Relaxed structures: Al0.6875Ga0.3125N/Al0.3125Ga0.6875N on GaN(0001)

Each layer is strained to the substrate's lattice, and an alloy is one quasirandom cell.

A superlattice of the two layers (Al26Ga22N48), relaxed in r2SCAN:
96
Lattice="6.364 0 0 -3.182 5.5114 0 0 0 30.2958" pbc="T T T"
N 4.776 0.96 0.618
N 1.588 0.915 0.685
N -0.039 3.656 0.66
N 3.22 3.659 0.663
Al -0.002 1.837 1.231
Al 3.183 1.836 1.223
Al -1.591 4.595 1.248
Ga 1.59 4.597 1.231
N 0.032 1.858 3.131
N 3.149 1.857 3.123
N -1.591 4.592 3.152
N 1.59 4.555 3.184
Al 1.592 0.919 3.719
Ga 4.77 0.925 3.741
Al -0.006 3.672 3.733
Al 3.187 3.67 3.728
N 1.593 0.918 5.623
N -0.002 3.673 5.633
N 3.183 3.67 5.625
N 4.77 0.919 5.694
Al 0.007 1.838 6.203
Al 3.174 1.841 6.214
Al -1.595 4.592 6.197
Al 1.594 4.583 6.211
N 0.006 1.835 8.09
N 3.176 1.877 8.11
N -1.628 4.575 8.096
N 1.626 4.568 8.114
Ga 1.592 0.914 8.736
Ga 4.772 0.92 8.723
Ga -0.006 3.674 8.722
Al 3.186 3.672 8.722
N 3.223 3.653 10.627
N 1.592 0.914 10.707
N 4.774 0.958 10.691
N -0.038 3.654 10.682
Al 3.179 1.844 11.25
Ga 1.597 4.583 11.248
Al 0.004 1.838 11.256
Al -1.595 4.588 11.257
N 0.037 1.861 13.15
N 3.146 1.862 13.151
N 1.592 4.548 13.201
N -1.592 4.589 13.167
Al 1.589 0.917 13.737
Ga 4.775 0.923 13.748
Al -0.005 3.671 13.756
Al 3.187 3.673 13.757
N 1.556 0.9 15.638
N 4.807 0.9 15.694
N -0.001 3.672 15.664
N 3.183 3.712 15.653
Al 0.004 1.839 16.243
Al -1.589 4.594 16.23
Al 1.589 4.589 16.244
Ga 3.177 1.836 16.257
N -0.031 1.818 18.142
N -1.588 4.596 18.127
N 1.589 4.632 18.149
N 3.214 1.816 18.212
Ga 1.582 0.917 18.787
Al 4.784 0.916 18.773
Ga 0.001 3.671 18.773
Ga 3.183 3.682 18.774
N 4.814 0.938 20.686
N 0.001 3.634 20.739
N 3.185 3.678 20.729
N 1.556 0.937 20.752
Al -0.005 1.836 21.334
Ga 3.192 1.833 21.333
Ga 1.589 4.601 21.335
Ga -1.585 4.593 21.352
N -0.004 1.84 23.24
N 3.185 1.837 23.303
N -1.588 4.592 23.311
N 1.588 4.595 23.297
Ga 1.581 0.925 23.915
Ga 4.782 0.921 23.92
Ga 0.003 3.666 23.929
Ga 3.179 3.677 23.927
N 1.552 0.904 25.885
N 4.811 0.9 25.884
N 0.003 3.67 25.91
N 3.177 3.715 25.895
Al -0.002 1.837 26.472
Ga 3.183 1.835 26.47
Al -1.591 4.595 26.451
Al 1.589 4.597 26.471
N -1.591 4.597 28.344
N -0.036 1.816 28.374
N 3.215 1.815 28.428
N 1.589 4.637 28.379
Ga 1.584 0.915 29.009
Al 4.778 0.92 29.005
Ga -0.005 3.675 28.993
Ga 3.185 3.682 29

A superlattice of the two layers (Al25Ga23N48), relaxed in r2SCAN:
96
Lattice="6.364 0 0 -3.182 5.5114 0 0 0 30.2958" pbc="T T T"
N 0.034 1.858 0.61
N 3.149 1.857 0.659
N -1.591 4.593 0.688
N 1.591 4.554 0.663
Al 1.587 0.922 1.226
Ga 4.777 0.921 1.235
Al 0 3.67 1.23
Al 3.182 3.674 1.235
N 1.59 0.921 3.126
N 0.001 3.672 3.131
N 3.18 3.673 3.129
N 4.773 0.918 3.191
Al 0.006 1.839 3.706
Al 3.175 1.842 3.71
Al -1.594 4.593 3.693
Al 1.593 4.585 3.714
N 0.005 1.837 5.59
N 3.177 1.877 5.605
N -1.627 4.575 5.592
N 1.625 4.57 5.614
Ga 1.592 0.914 6.229
Ga 4.772 0.921 6.22
Ga -0.006 3.676 6.222
Al 3.187 3.673 6.217
N 3.224 3.655 8.121
N 1.592 0.915 8.199
N 4.774 0.959 8.185
N -0.038 3.655 8.18
Al 3.179 1.845 8.739
Ga 1.599 4.586 8.743
Al 0.005 1.838 8.751
Al -1.596 4.59 8.753
N 0.037 1.859 10.643
N 3.146 1.864 10.636
N -1.594 4.591 10.661
N 1.595 4.551 10.694
Al 1.593 0.92 11.231
Ga 4.772 0.926 11.238
Al -0.004 3.672 11.241
Al 3.187 3.671 11.248
N 1.593 0.921 13.132
N 0 3.672 13.139
N 3.183 3.67 13.145
N 4.772 0.921 13.187
Al 0.003 1.838 13.714
Al 3.179 1.836 13.72
Al -1.589 4.594 13.701
Al 1.59 4.591 13.714
N -0.032 1.817 15.606
N 3.214 1.815 15.615
N -1.588 4.595 15.59
N 1.589 4.631 15.611
Ga 1.589 0.921 16.234
Al 4.776 0.92 16.222
Ga 0.001 3.67 16.23
Ga 3.182 3.674 16.221
N 4.809 0.939 18.135
N 1.557 0.938 18.197
N 0 3.634 18.191
N 3.183 3.674 18.175
Al -0.006 1.835 18.779
Ga 3.189 1.832 18.788
Ga -1.588 4.593 18.796
Ga 1.589 4.6 18.783
N -0.004 1.838 20.684
N 1.588 4.594 20.742
N 3.184 1.836 20.753
N -1.589 4.592 20.754
Ga 1.58 0.924 21.363
Ga 4.782 0.92 21.365
Ga 0.002 3.665 21.37
Ga 3.179 3.677 21.373
N 1.552 0.903 23.331
N 4.811 0.899 23.325
N 3.178 3.714 23.34
N 0.002 3.67 23.35
Al -0.004 1.837 23.912
Ga 3.184 1.833 23.912
Al -1.589 4.593 23.897
Al 1.588 4.596 23.911
N -0.038 1.817 25.809
N -1.589 4.595 25.79
N 1.586 4.637 25.815
N 3.216 1.814 25.871
Ga 1.58 0.917 26.444
Al 4.781 0.917 26.446
Ga -0.002 3.672 26.434
Ga 3.181 3.682 26.431
N 1.552 0.936 28.406
N 4.812 0.938 28.358
N -0.002 3.634 28.4
N 3.184 3.679 28.383
Al -0.003 1.836 28.998
Ga 3.185 1.835 28.992
Ga -1.589 4.593 29.014
Ga 1.589 4.597 28.998
